Relaxed structures: amorphous As27Ge18Si13Se42

A learned potential made each cell by melting and quenching, and set its density. DFT then relaxed only the atoms.

A cell of the glass (As22Ge15Se34Si10), relaxed in r2SCAN-D3:
81
Lattice="13.2448 0 0 0 13.2448 0 0 0 13.2448" pbc="T T T"
As 3.029 9.181 0.195
Se 5.502 12.405 0.153
Se 10.514 7.006 0.398
Si 2.973 4.339 0.582
As 1.758 1.141 0.78
Ge 0.963 10.475 0.832
Si 10.97 9.032 1.333
Se 3.938 2.323 1.366
Se 9.387 3.474 1.495
Ge 4.093 10.996 1.473
As 10.204 1.221 1.571
Ge 12.761 4.5 1.66
Se 1.812 5.589 2.009
Se 13.011 8.942 2.312
Se 2.125 11.966 2.452
Ge 0.376 2.285 2.578
Se 8.417 13.226 2.713
Se 9.28 9.507 2.778
Se 5.594 10.318 3.2
Se 11.981 12.097 3.153
As 11.629 1.211 3.582
Si 9.709 4.393 3.599
Si 9.754 11.616 3.625
Se 11.817 5.073 3.944
Se 8.146 6.076 3.869
Se 5.237 3.74 4.135
Se 4.309 0.249 4.622
Se 1.507 2.693 4.72
As 4.143 7.672 5.016
Si 7.193 4.423 5.112
Ge 4.598 11.224 5.144
Se 8.897 2.932 5.178
As 2.695 5.861 5.773
As 2.709 9.507 5.923
Se 9.42 11.515 5.855
Si 2.637 1.171 5.959
Si 4.395 4.257 6.19
Ge 11.859 11.244 6.167
Se 12.245 7.746 6.617
As 5.97 7.947 6.738
Ge 12.465 0.367 6.945
As 5.9 10.474 7.077
Se 6.357 4.898 7.216
Se 1.624 12.911 7.283
Se 3.654 2.543 7.501
As 0.913 8.794 7.616
Se 11.761 2.481 7.695
Se 9.858 5.385 7.849
Ge 2.392 6.809 7.986
Se 8.093 1.262 8.117
As 3.717 10.068 8.141
Si 11.297 6.934 8.575
Se 11.493 12.099 8.742
As 4.547 7.829 8.784
Se 1.416 5.044 9.272
Ge 10.188 1.705 9.495
Se 5.017 13.1 9.587
As 10.074 8.63 9.672
Si 7.275 0.278 9.939
Ge 9.561 4.219 9.994
Si 12.815 6.076 10.132
As 0.089 11.38 10.135
As 8.54 11.536 10.309
As 6.747 9.855 10.427
As 7.65 5.776 10.847
Ge 11.989 9.471 10.878
As 5.785 3.12 11.068
Se 11.595 4.596 11.326
Ge 5.065 11.4 11.261
Se 0.386 7.809 11.412
Se 2.93 10.372 11.353
Ge 9.098 7.554 11.737
Se 7.45 1.545 11.843
Ge 3.93 1.631 12.068
Se 1.685 3.158 12.308
Ge 12.95 12.281 12.639
As 7.489 9.182 12.696
As 6.569 4.64 12.806
As 11.051 10.624 12.839
As 8.7 11.365 12.786
Se 4.439 5.845 12.916

A cell of the glass (As22Ge14Se34Si11), relaxed in r2SCAN-D3:
81
Lattice="13.2429 0 0 0 13.2429 0 0 0 13.2429" pbc="T T T"
Se 12.188 8.334 0.304
As 11.706 0.332 0.4
Se 4.536 3.666 0.401
As 7.862 12.576 0.409
Si 9.43 1.167 0.604
Si 4.514 11.767 0.64
Ge 1.909 3.81 0.876
Ge 4.183 8.169 0.865
Se 5.875 9.951 0.946
Si 10.061 7.746 1.001
As 5.868 0.36 1.475
Se 10.036 5.519 1.597
As 11.99 2.341 1.847
Se 2.574 11.784 1.89
Se 11.149 11.818 1.95
Se 9.269 8.916 2.805
As 9.742 1.984 2.873
As 0.462 5.414 3.086
As 0.475 1.494 3.416
Ge 11.339 5.782 3.597
Se 12.875 9.341 3.596
Ge 1.669 7.66 3.71
As 6.134 12.533 3.716
Si 10.498 13.124 3.732
Ge 3.845 11.558 3.886
Se 6.757 3.281 4.092
As 3.323 3.389 4.295
Ge 10.885 8.13 4.383
Se 4.631 9.357 4.386
As 0.853 3.621 4.781
Se 9.177 11.543 4.878
As 12.345 0.392 5.139
Ge 5.971 1.293 5.202
Se 10.651 4.192 5.249
Se 7.392 6.832 5.432
Ge 12.954 11.148 5.39
Se 4.041 5.366 5.49
Si 6.263 4.852 5.693
Se 2.229 11.556 5.813
Se 3.758 1.729 6.005
Se 1.695 7.721 6.203
Si 3.197 9.382 6.167
As 12.074 5.471 6.725
As 10.224 8.815 6.718
Se 7.434 1.031 7.07
Ge 7.993 11.927 7.05
As 12.505 9.693 7.513
Si 8.086 6.331 7.57
Se 6.985 4.327 7.81
As 10.406 6.72 8.048
Se 4.391 9.314 8.102
As 5.477 11.466 8.074
Se 0.868 2.497 8.289
Si 12.284 3.905 8.51
Se 10.254 2.994 8.801
As 11.752 11.682 8.896
Se 7.436 7.865 9.118
As 9.331 11.219 9.083
Se 0.896 8.552 9.384
Se 3.582 4.533 9.785
Se 8.905 0.164 10.038
Si 1.507 3.647 10.159
Se 2.23 12.164 10.334
Se 12.981 5.08 10.356
As 6.064 10.866 10.469
Se 5.515 1.588 10.752
Si 0.971 10.243 10.786
Ge 10.833 1.853 10.931
Ge 7.951 6.507 11.159
As 11.215 8.434 11.318
As 11.943 10.864 11.285
Ge 6.919 13.005 11.38
Si 3.933 11.252 11.599
Se 1.507 2.233 11.954
Ge 3.904 5.309 12.008
Se 5.456 7.098 12.11
Se 2.799 9.293 12.078
As 8.922 8.571 12.339
Se 9.118 2.876 12.364
Ge 3.922 1.43 12.622
Se 1.875 5.996 12.984

A cell of the glass (As22Ge15Se34Si11), relaxed in r2SCAN-D3:
82
Lattice="13.2926 0 0 0 13.2926 0 0 0 13.2926" pbc="T T T"
As 3.026 7.843 0.079
Se 8.878 4.328 0.186
Ge 12.373 9.561 0.233
Se 8.2 0.699 0.531
Ge 0.668 5.352 0.608
Si 7.202 2.896 0.667
Se 1.088 0.635 0.852
As 5.818 6.218 0.893
Se 5.031 8.473 1.339
Se 4.863 12.666 1.286
Se 8.007 10.484 1.36
Ge 8.308 6.499 1.452
Si 12.953 3.452 1.633
As 11.063 8.154 1.807
As 2.079 6.811 1.924
As 0.719 10.343 1.853
Si 7.018 12.432 1.911
Ge 4.292 1.786 2.072
As 4.642 4.947 2.607
Se 11.065 13.263 2.719
As 1.144 2.035 2.815
As 6.352 3.054 2.846
Se 11.213 4.156 2.935
Si 12.268 11.331 3.15
As 13.162 8.352 3.18
Ge 2.717 12.36 3.467
As 11 9.471 3.856
Si 12.713 0.894 4.02
Se 8.595 5.733 4.008
Se 7.432 12.996 4.091
Se 3.881 1.077 4.612
Se 4.689 6.232 4.628
Se 4.172 10.844 4.739
Si 12.387 4.213 4.938
Se 1.296 4.879 4.875
Se 0.207 12.209 4.942
Ge 6.945 6.882 5.081
Si 5.391 12.71 5.127
Se 7.387 9.252 5.188
Se 12.175 2.114 5.865
Se 0.824 8.805 6.192
Se 11.523 5.789 6.328
Ge 0.551 6.434 6.548
Se 9.63 11.792 6.765
As 8.392 2.537 6.948
Se 5.823 12.816 7.377
As 6.715 6.874 7.532
As 6.835 9.377 7.539
Ge 8.119 0.177 7.651
Se 2.07 12.458 7.834
Se 4.613 3.895 8.194
Ge 4.314 6.294 8.318
Si 9.041 10.14 8.256
Se 10.528 8.369 8.384
Se 10.095 3.033 8.569
As 1.285 8.878 8.551
As 1.692 6.411 8.731
As 6.883 3.386 8.832
As 8.062 5.562 8.975
Ge 3.132 10.75 9.291
Se 11.994 13.05 9.28
Si 1.03 13.102 9.719
Se 1.528 2.04 9.827
Ge 12.329 9.175 9.775
As 8.342 0.104 10.091
Se 4.657 7.298 10.433
Ge 10.352 1.552 10.499
As 8.915 11.035 10.458
Si 11.291 11.244 10.54
Se 12.325 4.655 10.656
Se 1.764 11.598 11.233
Ge 6.654 6.054 11.256
Si 0.517 3.131 11.583
As 0.033 8.101 11.776
Ge 6.286 0.256 12.064
Se 8.075 7.951 12.081
Se 5.695 2.647 12.255
Se 2.236 4.323 12.448
As 11.993 6.157 12.52
Ge 6.499 9.732 12.736
Se 11.636 11.697 12.719
As 12.505 1.859 13.15

A cell of the glass (As22Ge14Se34Si10), relaxed in r2SCAN-D3:
80
Lattice="13.1947 0 0 0 13.1947 0 0 0 13.1947" pbc="T T T"
Se 11.056 3.625 0.135
Se 3.88 8.146 0.193
Se 6.393 5.235 0.501
Si 4.307 5.927 0.538
Se 12.042 12.635 0.521
Se 7.64 8.597 0.726
Se 5.298 11.471 0.659
Se 11.608 7.431 1.306
Si 5.538 9.278 1.266
Ge 8.908 10.501 1.494
As 3.629 2.595 1.95
Se 1.765 11.148 2.06
As 0.731 7.553 2.226
As 0.774 5.076 2.549
Ge 11.029 9.558 2.471
Se 1.5 1.689 2.611
As 3.281 4.928 2.674
Ge 12.59 11.525 2.68
As 8.575 3.262 2.859
Si 5.764 11.512 2.9
As 6.324 4.356 3.115
Se 7.992 11.824 3.306
Se 5.128 9.397 3.511
Ge 2.387 12.841 3.59
As 9.606 5.36 3.706
As 7.386 6.494 3.875
Se 11.703 0.512 4.049
Se 4.718 13.156 4.052
Se 0.745 8.6 4.403
Se 10.182 8.782 4.574
Ge 0.096 4.467 4.85
Ge 11.522 2.713 5.096
Si 3.827 4.684 5.127
As 9.171 3.522 5.235
Se 5.53 3.271 5.376
Si 12.087 8.044 5.605
Se 1.796 12.527 5.88
As 4.473 6.831 5.989
Se 2.029 3.672 6.081
Ge 12.697 13.088 6.149
Se 12.048 5.887 6.35
As 6.868 6.1 6.25
Se 7.873 8.251 6.957
Se 4.688 10.235 7.214
Se 9.383 11.455 7.19
Se 12.254 1.986 7.266
Ge 11.73 11.304 7.65
As 1.52 8.771 7.823
As 12.226 8.907 7.8
As 4.139 5.794 8.197
Se 5.197 0.595 8.438
Si 6.261 8.986 8.35
As 1.721 6.382 8.466
Si 4.96 11.586 9.033
As 9.806 3.899 9.186
As 8.432 12.204 9.251
Se 5.335 7.335 9.636
Se 1.893 2 9.756
Se 12.305 11.948 9.886
Se 11.125 5.886 10.053
As 2.016 8.122 10.131
As 6.815 10.516 10.105
Si 3.747 0.772 10.188
Se 10.691 1.883 10.181
Se 3.186 11.758 10.479
Ge 10.151 11.422 10.815
As 8.134 4.227 10.977
Ge 13.123 7.27 11.066
Se 10.089 9.093 11.32
Ge 12.779 3.52 11.426
Se 4.892 1.742 11.922
As 3.161 4.987 11.873
Si 9.445 2.562 12.008
As 1.15 1.562 12.063
Ge 9.822 5.778 12.227
Ge 12.22 9.092 12.528
Se 0.904 5.601 12.57
Si 3.042 2.786 12.809
Se 8.28 0.957 13.1
Ge 9.786 12.254 13.098

A cell of the glass (As22Ge15Se35Si11), relaxed in r2SCAN-D3:
83
Lattice="13.3533 0 0 0 13.3533 0 0 0 13.3533" pbc="T T T"
Ge 7.91 6.514 0.25
Se 10.031 7.966 0.355
Se 5.368 0.36 0.587
As 9.386 3.89 0.648
As 10.49 1.665 0.729
As 5.596 4.096 0.986
Ge 8.416 9.613 1.115
Se 9.498 11.665 1.188
As 0.193 9.567 1.372
Ge 0.271 1.899 1.678
As 7.543 2.612 1.748
Se 1.882 0.155 1.754
As 1.726 3.937 1.819
As 3.982 2.986 2.561
Ge 9.802 4.574 2.984
As 1.958 8.836 2.964
As 11.791 1.734 3.175
Se 3.346 10.748 3.193
Ge 7.246 9.709 3.328
Se 8.952 6.722 3.43
Se 6.49 11.933 3.519
As 0.798 5.386 3.59
Ge 8.905 12.421 3.596
Ge 1.756 12.395 3.847
Ge 12.018 4.089 3.851
As 8.23 3.046 4.08
Se 5.621 8.138 4.073
Ge 7.016 5.355 4.218
Se 12.904 11.615 4.16
Se 4.263 4.423 4.404
Se 12.138 7.907 4.895
Ge 0.533 9.518 4.858
Se 9.088 9.881 4.874
As 0.933 1.827 5.04
Ge 2.07 3.979 5.293
Se 4.54 0.702 5.833
As 2.248 0.016 6.062
Se 11.764 4.29 6.232
Si 6.214 7.887 6.321
Ge 2.385 6.998 6.411
Si 12.675 2.254 6.739
Se 7.012 5.817 6.677
As 3.698 10.232 6.701
Se 11.069 0.639 6.841
As 7.562 9.907 6.78
Si 12.071 8.161 7.175
As 1.241 10.157 7.173
Se 2.319 4.75 7.464
As 4.33 8.109 7.738
Se 11.293 10.3 7.677
Se 10.214 6.968 7.9
Si 5.095 0.083 7.965
Se 7.363 0.272 8.071
Si 9.4 9.116 8.145
As 0.859 7.949 8.184
Se 4.077 11.525 8.711
Se 0.042 2.209 8.903
Si 11.3 1.23 9.058
As 4.137 1.82 9.337
Se 9.874 2.821 9.812
Si 7.358 0.506 10.381
Se 8.961 9.604 10.373
Se 11.02 12.826 10.439
As 6.102 2.529 10.614
Ge 6.736 8.309 10.693
Se 2.922 0.349 10.94
Se 7.983 6.104 11.037
Ge 10.14 7.421 11.098
Se 6.417 11.852 11.117
Se 2.329 4.073 11.275
Se 0.281 9.496 11.332
Ge 9.447 1.062 11.496
Si 4.559 12.452 12.237
As 2.755 2.139 12.616
Si 5.117 2.332 12.788
Se 3.485 10.547 12.761
Se 12.575 2.029 12.908
Se 12.845 6.029 12.949
Si 0.674 8.024 13.027
As 1.082 11.128 12.968
Si 1.606 5.223 13.105
Se 2.817 7.127 13.177
Se 6.493 8.845 13.205

A cell of the glass (As22Ge15Se34Si10), relaxed in r2SCAN-D3:
81
Lattice="13.2448 0 0 0 13.2448 0 0 0 13.2448" pbc="T T T"
Se 6.899 0.162 0.255
As 6.725 11.049 0.424
Ge 2.54 4.046 1.028
Se 10.332 1.712 1.176
As 1.284 1.948 1.228
As 11.316 11.318 1.196
Se 1.632 11.428 1.587
As 0.875 7.301 2.059
As 9.961 9.522 2.143
As 6.006 6.478 2.257
As 12.921 3.505 2.359
Si 10.472 13.111 2.484
Ge 7.836 10.754 2.669
As 4.632 8.55 2.772
As 2.168 0.073 2.88
Ge 11.856 7.926 2.89
Se 4.688 13.072 3.043
Se 3.115 4.882 3.2
Se 10.655 5.846 3.191
Si 0.881 5.376 3.489
Se 7.834 7.476 3.54
Se 8.566 12.787 3.678
Se 12.308 0.02 3.897
As 6.516 9.392 4.222
Si 12.642 2.225 4.272
Se 12.666 9.409 4.556
Se 3.504 7.908 4.769
Se 10.62 3.015 5.141
Si 11.158 5.348 5.4
Ge 4.527 12.732 5.382
Se 1.232 2.629 5.492
As 0.203 5.651 5.833
Ge 5.25 6.316 5.841
As 1.221 11.973 5.976
Se 9.356 9.806 6.404
Ge 12.765 7.983 6.502
As 3.319 10.781 6.476
As 4.215 1.59 6.647
Se 6.737 12.519 6.611
Se 9.71 5.99 6.931
As 10.572 12.701 6.934
Ge 1.88 0.902 6.984
Ge 10.667 1.88 7.399
Se 3.711 5.025 7.382
Se 1.714 8.511 7.586
Se 5.951 7.709 7.838
Se 8.475 2.696 7.876
Ge 10.564 8.197 7.944
Ge 12.833 12.213 7.892
Ge 7.751 10.558 8.117
Si 5.213 0.086 8.151
Se 12.366 2.754 8.827
Se 3.56 11.804 8.761
Si 4.902 6.078 8.954
As 0.612 0.929 9.117
As 9.414 12.339 9.081
Si 8.272 1.108 9.484
Se 12.147 10.527 9.458
Se 13.135 6.7 9.745
Ge 0.688 8.986 9.659
Se 6.089 0.755 10.109
Se 6.394 4.761 10.161
Se 9.463 6.155 10.834
Se 3.623 6.74 10.768
Ge 4.275 10.771 11.184
Se 9.099 2.222 11.317
Si 11.634 6.576 11.439
Se 1.939 9.641 11.649
Si 5.202 5.573 11.915
As 8.356 10.344 11.936
Se 3.511 12.879 12.054
As 10.264 11.868 12.215
Ge 1.189 12.1 12.402
Se 11.807 8.594 12.477
Se 12.27 4.837 12.775
Si 9.062 0.565 12.875
Se 4.522 3.666 12.998
As 6.44 7.261 13.136
As 1.138 5.916 13.235
As 8.737 6.264 13.176
Ge 9.526 8.585 13.201
